Relaxed crystal structures

Mn3Si2O5(OH)4 (P31m), relaxed in r2SCAN+U+rVV10:
{"group": "P31m", "cell": {"a": 5.422, "c": 7.36}, "sites": [["Si", "2b", "1/3", "2/3", 0.07], ["Mn", "3c", 0.3321, 0, 0.4607], ["O", "2b", "1/3", "2/3", 0.2864], ["O", "3c", 0.5049, 0, 0.9911], ["O", "3c", 0.6655, 0, 0.6066], ["O", "1a", 0, 0, 0.2952], ["H", "3c", 0.6499, 0, 0.7371], ["H", "1a", 0, 0, 0.1645]]}

MnO(OH) (Cm), relaxed in r2SCAN+U:
{"group": "Cm", "cell": {"a": 5.688, "b": 2.888, "c": 4.73, "beta": 106.59}, "sites": [["Mn", "2a", 0, 0, 0], ["O", "2a", 0.4199, 0, 0.236], ["O", "2a", 0.5914, 0, 0.7901], ["H", "2a", 0.4932, 0, 0.4622]]}

Mn(OH)3 (Cc), relaxed in r2SCAN+U+rVV10:
{"group": "Cc", "cell": {"a": 8.271, "b": 5.481, "c": 5.136, "beta": 117.31}, "sites": [["Mn", "4a", 0, 0.2528, 0], ["O", "4a", 0.9283, 0.3961, 0.2702], ["O", "4a", 0.071, 0.8967, 0.2301], ["O", "4a", 0.2509, 0.377, 0.249], ["H", "4a", 0.9788, 0.2821, 0.4403], ["H", "4a", 0.1988, 0.8816, 0.2721], ["H", "4a", 0.2361, 0.4705, 0.3991]]}

Mn(OH)3 (P1), relaxed in r2SCAN+U+rVV10:
{"group": "P1", "cell": {"a": 4.962, "b": 5.025, "c": 5.24, "alpha": 66.45, "beta": 67.3, "gamma": 64}, "sites": [["Mn", "1a", 0, 0, 0], ["Mn", "1a", 0.4964, 0.5042, 0.4993], ["O", "1a", 0.1088, 0.7511, 0.702], ["O", "1a", 0.2849, 0.5817, 0.226], ["O", "1a", 0.3937, 0.136, 0.7343], ["O", "1a", 0.6087, 0.8705, 0.2645], ["O", "1a", 0.7135, 0.4262, 0.7731], ["O", "1a", 0.8876, 0.2543, 0.2922], ["H", "1a", 0.0246, 0.9307, 0.5484], ["H", "1a", 0.033, 0.3571, 0.2543], ["H", "1a", 0.4523, 0.5125, 0.0603], ["H", "1a", 0.4675, 0.025, 0.5901], ["H", "1a", 0.4998, 0.9586, 0.1136], ["H", "1a", 0.8334, 0.561, 0.719]]}

Ga(OH)3 (Cc), relaxed in r2SCAN+U+rVV10:
{"group": "Cc", "cell": {"a": 8.438, "b": 5.18, "c": 5.181, "beta": 119.06}, "sites": [["Ga", "4a", 0, 0.2547, 0], ["O", "4a", 0.9347, 0.4155, 0.2826], ["O", "4a", 0.0682, 0.9162, 0.2274], ["O", "4a", 0.2539, 0.3802, 0.2566], ["H", "4a", 0.9801, 0.2867, 0.4445], ["H", "4a", 0.1954, 0.8992, 0.2793], ["H", "4a", 0.2406, 0.4723, 0.4095]]}

NiMnO2(OH)2 (Pm), relaxed in r2SCAN+U+rVV10:
{"group": "Pm", "cell": {"a": 5.18, "b": 2.929, "c": 4.752, "beta": 109.64}, "sites": [["Mn", "1a", 0, 0, 0], ["Ni", "1b", 0.5076, 0.5, 0.0042], ["O", "1a", 0.3901, 0, 0.2289], ["O", "1b", 0.9285, 0.5, 0.2362], ["O", "1a", 0.6358, 0, 0.7924], ["O", "1b", 0.0844, 0.5, 0.7889], ["H", "1a", 0.4796, 0, 0.4545], ["H", "1b", 1.0001, 0.5, 0.4697]]}

MnO(OH)2 (Cc), relaxed in r2SCAN+U+rVV10:
{"group": "Cc", "cell": {"a": 8.631, "b": 4.899, "c": 5.021, "beta": 121.78}, "sites": [["Mn", "4a", 0, 0.2367, 0], ["O", "4a", 0.9456, 0.4214, 0.2792], ["O", "4a", 0.0473, 0.9189, 0.2209], ["O", "4a", 0.2478, 0.3769, 0.2516], ["H", "4a", 0.9809, 0.2842, 0.4535], ["H", "4a", 0.2408, 0.492, 0.4053]]}

Mn(OH)3 (P1), relaxed in r2SCAN+U+rVV10:
{"group": "P1", "cell": {"a": 5.666, "b": 5.164, "c": 5.004, "alpha": 80.72, "beta": 105.21, "gamma": 126.1}, "sites": [["Mn", "1a", 0, 0, 0], ["Mn", "1a", 0.3439, 0.71, -0.0111], ["O", "1a", 0.4053, 1.0248, 0.1992], ["O", "1a", 0.0888, 0.3467, 0.2007], ["O", "1a", 0.7351, 0.695, 0.2305], ["O", "1a", 0.9084, 0.672, 0.78], ["O", "1a", 0.2445, 0.3636, 0.7581], ["O", "1a", 0.5996, 1.0127, 0.7508], ["H", "1a", 0.4611, 0.997, 0.4014], ["H", "1a", 0.1317, 0.3484, 0.4046], ["H", "1a", 0.8707, 0.7172, 0.579], ["H", "1a", 0.6711, 0.4756, 0.2081], ["H", "1a", 0.4357, 0.4035, 0.7595], ["H", "1a", 0.6944, 0.238, 0.7905]]}
